Relaxed structures: amorphous As22Se78

A learned potential made each cell by melting and quenching, and set its density. DFT then relaxed only the atoms.

A cell of the glass (As18Se63), relaxed in r2SCAN-D3:
81
Lattice="13.5925 0 0 0 13.5925 0 0 0 13.5925" pbc="T T T"
Se 10.434 12.042 -0.001
Se 12.83 12.021 0.034
As 8.618 4.86 0.219
As 3.287 7.146 0.475
Se 2.172 2.187 0.915
Se 5.587 6.774 1.024
Se 4.492 0.012 1.237
Se 10.637 1.858 1.357
Se 2.718 9.325 1.401
As 7.72 11.958 1.483
Se 12.796 7.72 1.554
Se 7.093 2.48 1.727
Se 7.926 9.615 1.917
Se 5.425 11.507 1.897
As 2.308 0.132 2.211
Se 9.546 5.066 2.435
Se 2.336 6.005 2.384
As 11.641 9.547 2.535
Se 13.17 11.387 2.506
As 1.237 8.092 2.851
As 9.118 2.777 3.014
Se 12.484 1.249 3.171
Se 13.526 3.356 3.176
Se 5.623 3.314 3.363
Se 8.747 12.816 3.553
As 5.191 8.462 4.341
As 8.597 9.645 4.262
Se 2.717 0.982 4.414
As 5.114 1.168 4.367
Se 12.813 9.761 4.699
Se 12.923 6.26 4.988
Se 7.392 7.745 5.005
Se 7.43 11.604 5.054
Se 3.985 6.57 5.211
As 13.031 3.894 5.441
Se 11.049 10.749 5.945
Se 11.222 0.971 5.955
Se 8.81 4.465 6.084
Se 4.692 10.013 6.105
Se 13.45 0.119 6.224
Se 1.726 3.96 6.273
Se 4.941 1.855 6.663
Se 7.185 1.205 7.086
Se 4.948 6.494 7.346
As 13.155 6.899 7.268
Se 9.476 6.197 7.523
Se 12.387 11.076 7.839
Se 10.091 0.424 7.972
Se 0.874 1.174 8.04
As 7.846 3.324 7.979
Se 1.212 5.294 8.141
As 4.68 8.742 8.15
Se 11.565 5.376 8.27
Se 2.332 9.161 8.544
Se 9.789 2.437 9.132
Se 7.909 10.311 9.241
Se 11.444 9.441 9.265
Se 5.03 3.804 9.628
Se 0.605 13.202 9.789
Se 4.493 11.874 9.927
As 9.98 11.073 10.241
Se 2.993 3.053 10.385
Se 12.215 0.391 10.812
Se 13.269 6.922 10.821
As 2.81 8.723 10.841
Se 7.709 13.454 10.79
As 6.593 11.337 10.996
Se 9.366 7.153 11.105
Se 7.066 6.726 11.171
Se 6.497 3.249 11.494
Se 3.231 11.01 11.679
Se 0.631 8.799 11.842
Se 2.563 4.86 11.934
Se 6.056 1.069 12.033
Se 0.293 5.133 12.258
Se 9.857 10.062 12.44
Se 1.703 0.977 12.535
Se 6.2 8.174 12.817
Se 9.402 2.79 12.893
As 12.972 0.896 13.009
Se 10.269 6.515 13.214

A cell of the glass (As18Se63), relaxed in r2SCAN-D3:
81
Lattice="13.5925 0 0 0 13.5925 0 0 0 13.5925" pbc="T T T"
As 7.64 11.905 0.122
As 6.714 2.006 0.242
Se 9.831 12.961 0.17
Se 5.515 5.323 0.547
Se 11.437 6.281 0.497
As 0.562 11.743 0.504
Se 13.488 4.014 0.59
Se 2.995 11.635 0.69
Se 1.13 1.857 0.872
Se 4.693 3.135 0.928
As 9.57 5.053 0.905
Se 6.144 13.483 1.205
Se 10.627 2.927 1.447
Se 8.185 10.717 2.142
Se 6.407 9.201 2.307
As 1.933 9.169 2.378
Se 8.987 1.698 2.6
Se 5.014 6.224 2.641
Se 13.589 10.585 2.55
Se 9.126 6.606 2.971
Se 3.52 0.452 3.301
Se 0.908 7.178 3.343
Se 11.513 7.002 3.63
As 5.217 10.761 3.748
As 6.463 4.64 3.787
Se 1.876 3.6 3.886
Se 3.126 9.752 4.406
Se 11.839 0.07 4.548
Se 11.337 3.55 4.632
As 1.707 1.322 4.721
As 9.974 1.591 4.819
Se 10.411 10.758 4.871
Se 8.085 5.929 5.028
Se 6.614 0.692 5.124
As 2.475 6.694 5.172
As 4.458 13.237 5.359
Se 4.902 4.238 5.553
Se 6.433 9.822 5.636
Se 1.209 4.776 5.836
Se 11.238 7.182 5.934
Se 9.638 8.957 6.091
Se 13.507 11.062 6.439
As 11.432 12.243 6.459
Se 3.08 1.156 6.688
Se 11.716 3.506 6.936
Se 7.703 13.127 6.923
Se 1.732 8.105 6.993
Se 13.384 1.802 7.286
As 6.234 5.008 7.393
Se 6.253 11.371 7.395
Se 8.921 2.836 8.051
Se 0.141 6.889 8.281
Se 6.593 2.9 8.44
Se 4.288 5.636 8.678
Se 2.789 11.178 8.744
Se 0.466 11.076 8.761
Se 0.974 2.98 8.906
Se 9.299 8.132 9.312
Se 11.294 9.344 9.731
As 3.451 13.295 9.75
Se 11.385 1.264 10.257
Se 11.512 4.684 10.31
As 9.754 3.031 10.354
Se 10.761 11.484 10.41
Se 0.85 7.132 10.46
Se 6.857 0.125 10.641
Se 5.508 5.718 10.669
As 13.08 2.894 10.865
Se 5.181 12.057 10.975
As 5.427 8.087 11.05
Se 1.923 5.067 11.24
Se 1.544 13.458 11.236
Se 8.948 6.916 11.275
Se 5.827 1.976 11.598
As 2.926 10.354 12.235
Se 7.365 8.113 12.52
Se 0.576 9.869 12.547
Se 2.567 1.581 12.68
Se 10.823 11.103 12.799
Se 3.895 8.235 12.905
Se 1.622 5.417 13.53

A cell of the glass (As18Se64), relaxed in r2SCAN-D3:
82
Lattice="13.6507 0 0 0 13.6507 0 0 0 13.6507" pbc="T T T"
As 4.915 5.54 0.012
Se 7.447 11.51 0.007
Se 0.68 10.612 0.321
Se 3.787 7.695 0.364
Se 3.212 13.117 0.426
Se 10.176 0.604 0.65
Se 9.054 4.211 0.684
Se 1.027 4.367 0.677
Se 10.818 7.793 1.321
Se 6.02 2.38 1.5
Se 4.007 11.253 1.656
Se 10.424 2.759 1.836
Se 6.222 6.197 1.913
Se 11.502 11.561 1.915
Se 6.231 11.733 2.044
Se 13.278 1.339 2.077
As 7.386 4.155 2.425
Se 0.357 3.444 2.78
Se 4.192 2.766 2.914
As 9.361 11.966 2.901
As 11.598 9.36 2.994
Se 1.21 13.587 3.091
Se 0.535 7.002 3.425
Se 9.415 9.711 3.912
As 2.725 6.233 4.073
Se 10.561 5.182 4.322
Se 10.266 13.581 4.44
Se 3.504 8.454 4.725
Se 8.233 1.071 4.909
As 13.503 12.986 4.964
Se 4.908 2.567 5.156
Se 9.144 6.488 5.491
Se 1.659 11.46 5.494
Se 11.207 3.307 5.68
As 13.312 6.446 5.669
Se 6.77 8.901 5.763
As 3.512 0.726 5.876
Se 1.752 5.33 6.116
Se 5.031 12.471 6.12
As 9.018 2.759 6.455
Se 12.155 9.772 6.477
Se 0.19 1.109 6.612
Se 5.055 5.707 6.635
As 4.712 8.095 6.757
Se 0.302 8.383 6.995
Se 8.074 8.801 7.71
As 9.172 11 7.678
Se 6.472 13.384 7.716
Se 1.671 11.724 7.864
Se 9.654 1.008 8.03
Se 3.543 1.64 8.101
Se 6.943 5.569 8.19
Se 13.413 13.057 8.16
Se 10.521 6.961 8.484
Se 11.241 10.265 8.66
Se 13.449 5.035 9.019
Se 2.075 5.575 9.285
As 4.598 13.483 9.274
Se 11.288 1.67 9.56
Se 9.421 5.311 9.643
Se 8.339 11.895 9.768
Se 6.796 2.724 9.856
As 12.554 7.097 9.916
As 5.591 4.798 10.068
Se 4.329 8.547 10.343
Se 5.562 1.134 11.062
Se 10.199 2.747 11.318
Se 9.718 10.837 11.367
Se 1.165 1.787 11.526
Se 5.23 10.347 11.519
Se 2.319 5.728 11.624
Se 8.674 8.751 11.624
Se 11.491 6.295 11.937
Se 6.692 5.815 12.018
As 2.592 8.105 11.983
Se 12.836 9.646 12.423
As 1.938 11.936 12.384
Se 0.117 13.538 12.371
Se 8.881 1.166 12.495
As 6.79 9.274 13.057
Se 2.37 2.734 13.325
As 12.792 7.507 13.579

A cell of the glass (As18Se64), relaxed in r2SCAN-D3:
82
Lattice="13.6507 0 0 0 13.6507 0 0 0 13.6507" pbc="T T T"
Se 10.559 4.119 0.241
Se 11.806 8.639 0.173
Se 11.959 12.318 0.173
As 9.604 12.783 0.269
Se 5.188 5.536 0.411
Se 8.153 9.147 0.627
Se 1.522 0.064 0.924
Se 11.811 2.252 0.963
As 2.857 10.634 1.042
Se 6.729 2.577 1.215
Se 3.636 12.88 1.535
Se 4.835 9.367 1.589
Se 10.162 0.866 1.883
Se 0.172 5.61 1.871
Se 9.484 4.788 2.198
As 5.386 4.187 2.409
Se 3.129 3.313 2.465
Se 0.899 7.762 2.492
Se 6.985 13.326 2.842
As 10.76 6.693 2.959
Se 11.19 11.189 3.512
As 2.964 7.03 3.553
Se 8.907 8.132 3.649
Se 6.978 6.797 3.695
Se 13.579 2.245 3.89
Se 7.172 11.37 4.098
Se 5.719 1.096 4.266
Se 3.436 9.159 4.546
As 12.756 12.609 4.685
As 3.281 3.616 4.854
Se 11.446 5.686 5.044
Se 11.852 1.217 5.055
Se 8.39 3.807 5.341
Se 2.1 5.71 5.356
Se 1.323 9.874 5.485
Se 1.617 2.098 5.612
As 10.262 10.502 5.65
Se 7.065 5.735 5.782
Se 8.577 12.266 5.792
Se 7.169 1.914 5.946
Se 12.325 7.626 6.067
Se 2.119 11.792 6.511
Se 12.066 11.655 6.819
Se 6.955 8.965 6.917
As 5.957 11.075 7.514
Se 4.872 3.812 7.875
Se 10.099 0.301 8.05
As 11.297 7.391 8.249
Se 4.273 6.049 8.467
As 12.082 1.607 8.569
Se 4.28 9.753 8.689
Se 10.115 9.425 8.802
Se 2.443 11.209 8.776
Se 5.711 0.831 8.86
Se 8.766 2.132 8.941
Se 10.707 3.559 8.893
Se 8.05 6.237 9.078
Se 1.306 7.283 9.128
As 7.838 8.641 9.131
Se 2.118 1.656 9.241
Se 7.487 11.816 9.298
Se 13.004 8.428 9.601
As 4.292 2.546 9.808
Se 0.814 5.029 9.906
Se 13.583 12.818 10.445
As 5.7 12.798 10.587
Se 4.618 6.27 10.744
Se 12.287 1.039 10.921
As 2.186 13.626 10.954
As 7.064 6.246 11.251
Se 7.514 3.91 11.476
Se 13.201 5.161 11.799
Se 9.17 0.368 11.874
Se 3.283 10.323 12.308
Se 6.85 0.328 12.383
Se 7.135 10.191 12.416
Se 12.232 10.471 12.41
Se 1.824 1.513 12.76
As 5.617 3.422 12.905
As 5.121 8.89 12.87
Se 9.736 7.736 13.234
Se 1.203 4.928 13.57

A cell of the glass (As18Se64), relaxed in r2SCAN-D3:
82
Lattice="13.6507 0 0 0 13.6507 0 0 0 13.6507" pbc="T T T"
Se 13.44 3.245 0.241
Se 3.367 6.073 0.16
Se 7.327 5.587 0.29
As 12.227 9.414 0.38
Se 9.058 9.745 0.44
Se 5.76 11.245 0.424
As 8.321 0.011 0.732
Se 0.958 9.205 0.991
Se 6.092 0.914 1.058
Se 5.474 9.018 1.063
Se 10.526 4.262 1.562
Se 8.204 4.074 1.882
As 7.706 8.307 1.857
Se 2.882 13.017 1.991
As 5.288 12.669 2.315
Se 3.368 3.351 2.515
Se 9.666 0.784 2.613
As 3.215 5.738 2.565
Se 13.204 6.153 2.694
Se 11.598 9.818 2.667
As 10.8 6.256 2.962
As 0.308 9.771 3.216
Se 5.423 6.225 3.494
Se 13.545 2.569 3.61
Se 13.385 0.235 3.73
Se 7.932 9.584 3.889
As 5.552 9.919 4.174
Se 0.347 7.634 4.374
Se 8.678 13.296 4.424
As 2.153 2.766 4.52
Se 2.438 11.229 4.996
Se 10.836 5.266 5.141
Se 4.784 7.787 5.107
Se 5.991 2.075 5.38
Se 1.883 4.933 5.547
Se 8.505 5.222 5.523
As 12.288 13.566 5.851
As 8.298 1.508 5.952
Se 4.077 12.484 6.117
Se 12.009 2.193 6.397
Se 5.848 10.902 6.362
Se 1.707 9.553 6.474
Se 12.139 10.109 6.498
Se 10 11 7.015
Se 0.66 13.095 7.404
Se 5.375 2.428 7.628
As 7.345 8.273 7.64
Se 8.231 5.998 7.705
Se 2.416 4.43 7.769
Se 7.728 13.644 7.795
Se 4.741 4.663 7.888
As 13.579 10.745 8.31
Se 0.106 7.488 8.441
Se 11.489 1.398 8.588
Se 11.48 7.029 8.748
As 9.275 9.461 8.727
Se 11.46 4.678 9.145
Se 0.092 0.932 9.156
Se 3.421 11.203 9.356
Se 7.991 1.426 9.63
Se 6.472 7.621 9.788
Se 7.809 11.046 9.796
Se 11.732 11.518 9.821
Se 4.657 12.991 10.167
Se 3.135 7.722 10.313
Se 3.189 1.153 10.448
As 0.782 7.436 10.749
Se 0.898 5.053 11.003
Se 9.752 0.451 11.083
As 6.964 9.426 11.325
Se 3.372 9.793 11.33
Se 10.847 4.531 11.371
Se 13.381 11.678 11.553
Se 6.349 4.519 12.136
Se 9.006 8.425 12.154
Se 13.582 1.489 12.335
As 12.867 5.216 12.647
As 2.325 1.258 12.752
Se 4.147 4.079 12.908
Se 9.3 1.735 12.975
Se 2.462 12.604 13.391
Se 12.136 11.77 13.504

A cell of the glass (As18Se64), relaxed in r2SCAN-D3:
82
Lattice="13.6507 0 0 0 13.6507 0 0 0 13.6507" pbc="T T T"
Se 8.623 2.231 0.055
Se 7.023 8.443 0.24
Se 2.805 12.06 0.383
Se 0.62 0.886 0.492
As 8.765 13.545 0.505
Se 8.975 9.713 0.592
Se 11.623 11.559 0.857
Se 1.276 5.731 1.024
As 5.134 9.722 1.035
As 1.889 8.053 1.478
Se 10.847 13.61 1.734
Se 10.166 5.341 1.789
Se 5.1 5.373 1.986
Se 6.257 3.353 2.299
Se 7.105 13.579 2.278
Se 2.833 4.744 2.492
Se 11.594 3.72 2.662
Se 3.974 0.785 3.201
Se 0.487 11.064 3.234
Se 11.502 8.682 3.353
Se 8 11.775 3.534
Se 1.836 1.477 3.747
Se 9.124 6.115 3.733
Se 9.743 2.582 3.788
As 2.815 10.797 3.947
As 3.96 7.385 4.205
As 5.216 2.551 4.333
Se 6.314 7.94 4.477
Se 5.985 11.604 4.838
As 13.088 9.684 4.855
Se 12.761 5.626 5.146
As 10.84 7.142 5.076
Se 10.902 1.124 5.169
Se 7.208 1.446 5.156
Se 2.829 9.008 5.549
As 1.122 0.098 5.633
Se 11.805 11.552 5.732
Se 3.627 5.545 5.781
Se 2.916 12.252 5.869
Se 6.502 9.684 6.023
As 7.046 4.769 6.338
As 10.116 10.29 6.885
Se 13.57 6.71 7.054
Se 11.704 2.134 7.176
Se 7.202 2.535 7.265
Se 9.006 12.392 7.344
Se 5.183 5.8 7.481
Se 1.838 1.348 7.622
Se 4.112 0.993 7.809
Se 8.759 5.407 7.925
Se 8.417 7.661 8.378
Se 1.271 10.838 8.521
Se 12.991 5.041 8.69
Se 11.255 9.759 8.966
As 12.734 11.686 9.032
Se 10.693 1.177 9.083
Se 4.266 12.614 9.149
Se 3.305 8.021 9.443
Se 5.359 9.277 9.517
Se 8.111 11.714 9.467
Se 6.399 13.204 9.991
Se 3.221 4.154 10.198
Se 7.036 7.912 10.313
Se 10.173 2.974 10.531
As 0.559 6.048 10.463
Se 1.898 9.544 10.455
Se 0.174 2.165 10.718
As 4.598 2.266 10.934
Se 6.541 3.703 11.109
As 8.153 1.935 11.35
Se 12.06 6.56 11.417
Se 13.161 11.583 11.394
As 1.393 4.014 11.714
Se 9.83 9.843 11.979
As 10.945 11.99 12.227
As 2.303 0.264 12.565
Se 12.558 1.691 12.621
Se 4.933 11.505 13.081
Se 3.984 1.922 13.224
Se 12.398 7.221 13.637
Se 3.766 8.03 13.621
Se 0.269 9.033 13.613
